Relaxed point defects in Sr3W2O9 (C2/c)

Each is one defect in a periodic cell, named by the atoms that it adds and removes. Nearby atoms may have rearranged, and its site needn't be the most stable one. Unless it was free, the lattice is the bulk crystal's, which may come from another functional.

One interstitial Ga atom (GaO54Sr18W12, charge +3), loosely relaxed in r2SCAN:
85
Lattice="9.6663 0 0.0323 4.8331 8.3768 0.0162 -3.1776 0 13.4064" pbc="T T T"
Ga 7.25 4.186 0.024
Sr 5.593 1.32 0.895
Sr 10.504 4.191 0.865
Sr 5.634 7.003 0.876
O 3.323 0.056 1.186
O 0.821 1.219 1.213
O 8.22 2.962 1.176
O 5.739 3.874 1.237
O 3.376 5.669 1.225
O 10.503 6.788 1.247
O 7.878 0.042 1.307
O 3.042 2.815 1.252
O 7.765 5.539 1.351
W 2.4 1.351 2.092
W 12.082 6.941 2.145
W 7.234 4.047 2.539
O 11.31 5.203 3.241
O 6.482 8.029 3.241
O 4.084 1.354 3.339
O 6.629 2.448 3.285
Sr 3.954 4.114 3.343
Sr 8.848 6.959 3.335
Sr 8.937 1.279 3.416
O 3.981 6.979 3.446
O 1.571 2.461 3.523
O 8.809 4.184 3.488
O 11.145 8.046 3.538
O 6.265 5.211 3.578
W 5.604 1.247 4.686
W 10.557 4.157 4.715
W 5.626 6.985 4.69
O 5.035 2.813 5.411
O 0.218 0.084 5.518
O 7.217 1.141 5.516
O 9.901 5.636 5.502
O 7.242 6.736 5.484
O 4.645 0.075 5.637
O 9.54 2.893 5.555
O 2.454 4.007 5.554
O 4.706 5.701 5.603
Sr 2.443 1.419 5.873
Sr 12.126 6.958 5.924
Sr 7.242 4.18 5.979
Sr -0.806 1.415 7.53
Sr 4.079 4.193 7.475
Sr 8.878 6.953 7.58
O 6.615 2.671 7.85
O 6.675 8.298 7.816
O 8.867 4.365 7.899
O 1.783 5.478 7.9
O 4.104 7.232 7.937
O 11.102 8.288 7.937
O 4.078 1.635 7.969
O 1.421 2.736 7.953
O 6.285 5.56 8.043
W 0.764 4.215 8.739
W 5.694 1.387 8.764
W 5.716 7.126 8.768
O 0.173 0.329 9.913
O 5.052 3.164 9.872
O 9.747 5.914 9.928
O 7.336 1.396 10.009
O 2.507 4.189 9.971
Sr 2.383 7.094 10.037
Sr 2.472 1.413 10.119
Sr 7.365 4.259 10.111
O 7.233 7.02 10.117
O 4.838 0.345 10.214
O 0.008 3.17 10.213
O 4.688 5.926 10.167
W 4.086 4.327 10.915
W -0.762 1.432 11.309
W 8.92 7.022 11.362
O 3.558 2.834 12.103
O 3.441 8.331 12.146
O 0.817 1.584 12.206
O 7.944 2.703 12.229
O 5.582 4.499 12.215
O 8.279 5.557 12.201
O 10.5 7.153 12.24
O 3.102 5.411 12.279
O 7.998 8.316 12.268
Sr 5.687 1.369 12.578
Sr 0.817 4.182 12.59
Sr 5.728 7.053 12.557

One interstitial Ga atom (GaO54Sr18W12, charge +1, atomic moments summing to 1.8 μB), loosely relaxed in r2SCAN:
85
Lattice="9.6663 0 0.0323 4.8331 8.3768 0.0162 -3.1776 0 13.4064" pbc="T T T"
Ga 7.249 4.186 0.023
Sr 5.609 1.337 0.897
Sr 10.485 4.201 0.874
Sr 5.646 6.996 0.876
O 3.343 0.082 1.181
O 0.824 1.192 1.208
O 3.021 2.836 1.238
O 8.238 2.959 1.197
O 5.709 3.866 1.223
O 3.396 5.689 1.209
O 10.512 6.79 1.237
O 7.872 0.058 1.304
O 7.807 5.588 1.3
W 2.403 1.358 2.093
W 12.085 6.938 2.146
W 7.236 4.082 2.516
O 4.078 1.407 3.334
O 6.642 2.458 3.34
Sr 3.974 4.118 3.34
O 11.405 5.305 3.288
Sr 8.855 6.963 3.344
O 6.542 8.111 3.288
Sr 8.925 1.304 3.411
O 4.029 7.046 3.416
O 1.543 2.527 3.477
O 8.882 4.244 3.493
O 6.252 5.32 3.508
O 11.146 8.082 3.518
W 5.625 1.281 4.672
W 10.53 4.162 4.694
W 5.63 6.989 4.679
O 5.043 2.828 5.436
O 0.225 0.09 5.52
O 7.221 1.121 5.547
O 2.446 3.989 5.543
O 9.909 5.651 5.505
O 7.242 6.725 5.493
O 4.638 0.088 5.607
O 9.568 2.884 5.589
O 4.693 5.712 5.589
Sr 2.437 1.424 5.878
Sr 12.114 6.959 5.907
Sr 7.266 4.168 5.951
Sr -0.795 1.412 7.549
Sr 4.056 4.203 7.503
Sr 8.882 6.949 7.574
O 6.682 8.283 7.844
O 6.626 2.66 7.864
O 8.874 4.382 7.911
O 1.754 5.486 7.867
O 4.098 7.25 7.909
O 11.093 8.282 7.937
O 4.077 1.642 7.959
O 1.411 2.72 7.951
O 6.277 5.544 8.019
W 5.688 1.384 8.775
W 0.79 4.21 8.761
W 5.697 7.092 8.782
O 0.175 0.296 9.932
O 5.066 3.056 9.938
O 7.295 1.33 10.035
O 2.436 4.131 9.963
O 9.773 5.854 9.971
Sr 2.394 7.07 10.041
Sr 2.466 1.409 10.113
Sr 7.345 4.254 10.114
O 4.678 5.918 10.118
O 7.239 6.969 10.122
O 4.781 0.268 10.172
O -0.083 3.075 10.17
W 4.084 4.293 10.937
W -0.766 1.434 11.307
W 8.918 7.014 11.36
O 3.449 8.314 12.148
O 0.808 1.582 12.215
O 7.924 2.682 12.245
O 3.517 2.784 12.151
O 5.613 4.505 12.229
O 8.3 5.535 12.213
O 10.497 7.177 12.245
O 3.083 5.414 12.258
O 7.978 8.29 12.273
Sr 5.674 1.375 12.579
Sr 0.836 4.17 12.579
Sr 5.711 7.034 12.558

One interstitial Ga atom (GaO54Sr18W12, charge +2, atomic moments summing to 0.9 μB), loosely relaxed in r2SCAN:
85
Lattice="9.6663 0 0.0323 4.8331 8.3768 0.0162 -3.1776 0 13.4064" pbc="T T T"
Sr 5.598 1.326 0.895
Sr 10.493 4.196 0.864
Sr 5.641 6.998 0.874
O 3.328 0.064 1.182
O 0.819 1.21 1.209
O 8.227 2.955 1.175
O 5.726 3.873 1.233
O 3.384 5.675 1.22
O 10.505 6.787 1.244
O 7.876 0.045 1.311
O 3.031 2.822 1.252
O 7.776 5.552 1.344
W 2.396 1.351 2.093
W 12.084 6.939 2.148
W 7.233 4.049 2.529
O 11.332 5.214 3.243
O 6.492 8.039 3.243
O 4.083 1.361 3.334
O 6.623 2.434 3.293
Sr 3.96 4.116 3.345
Sr 8.847 6.954 3.333
Sr 8.932 1.284 3.418
O 3.975 6.989 3.449
O 1.567 2.46 3.519
O 8.835 4.194 3.494
O 11.139 8.042 3.537
O 6.253 5.246 3.571
W 5.608 1.255 4.679
W 10.545 4.159 4.707
W 5.632 6.972 4.685
O 5.034 2.813 5.418
O 0.221 0.08 5.509
O 7.218 1.133 5.521
O 2.45 4.002 5.549
O 9.907 5.645 5.501
O 7.246 6.742 5.493
O 4.643 0.078 5.628
O 9.549 2.888 5.567
O 4.702 5.702 5.612
Sr 2.437 1.418 5.875
Sr 12.126 6.961 5.922
Sr 7.249 4.179 5.961
Sr -0.805 1.413 7.536
Sr 4.07 4.194 7.501
Sr 8.884 6.955 7.582
O 6.62 2.67 7.842
O 6.678 8.294 7.824
O 8.872 4.371 7.905
O 1.77 5.486 7.885
O 4.103 7.242 7.932
O 11.099 8.294 7.945
O 4.074 1.628 7.958
O 1.413 2.727 7.953
O 6.287 5.56 8.036
W 0.777 4.214 8.749
W 5.687 1.402 8.77
W 5.712 7.118 8.776
O 0.181 0.334 9.915
O 5.066 3.123 9.882
O 9.751 5.915 9.933
O 7.343 1.383 10.006
O 2.478 4.179 9.962
Sr 2.388 7.087 10.034
Sr 2.475 1.421 10.121
Sr 7.358 4.256 10.11
O 7.235 7.013 10.121
O 4.827 0.333 10.21
O -0.015 3.157 10.209
O 4.696 5.942 10.159
W 4.087 4.325 10.925
W -0.764 1.434 11.305
W 8.924 7.022 11.361
O 3.544 2.819 12.112
O 3.445 8.327 12.142
O 0.815 1.585 12.209
O 7.937 2.697 12.235
O 5.599 4.501 12.221
O 8.291 5.55 12.201
O 10.502 7.163 12.244
O 3.093 5.42 12.281
O 7.992 8.309 12.273
Sr 5.679 1.376 12.574
Sr 0.83 4.177 12.584
Sr 5.722 7.047 12.554
Ga 4.073 4.187 13.428
